Relaxed crystal structures

Mg3Ga2S6 (R3), relaxed in r2SCAN:
{"group": "R3", "cell": {"a": 6.847, "c": 18.776}, "sites": [["Mg", "9b", 0.0048, 0.3163, 0], ["Ga", "3a", 0, 0, 0.1697], ["Ga", "3a", 0, 0, 0.5062], ["S", "3a", 0, 0, 0.2916], ["S", "3a", 0, 0, 0.6289], ["S", "3a", 0, 0, 0.9505], ["S", "9b", 0.0366, 0.3352, 0.1314]]}

Mg3Ga2S6 (R-3m), relaxed in r2SCAN:
{"group": "R-3m", "cell": {"a": 3.7, "c": 55.506}, "sites": [["Mg", "3a", 0, 0, 0], ["Mg", "6c", 0, 0, 0.3876], ["Ga", "6c", 0, 0, 0.1178], ["S", "6c", 0, 0, 0.3064], ["S", "6c", 0, 0, 0.0785], ["S", "6c", 0, 0, 0.1978]]}
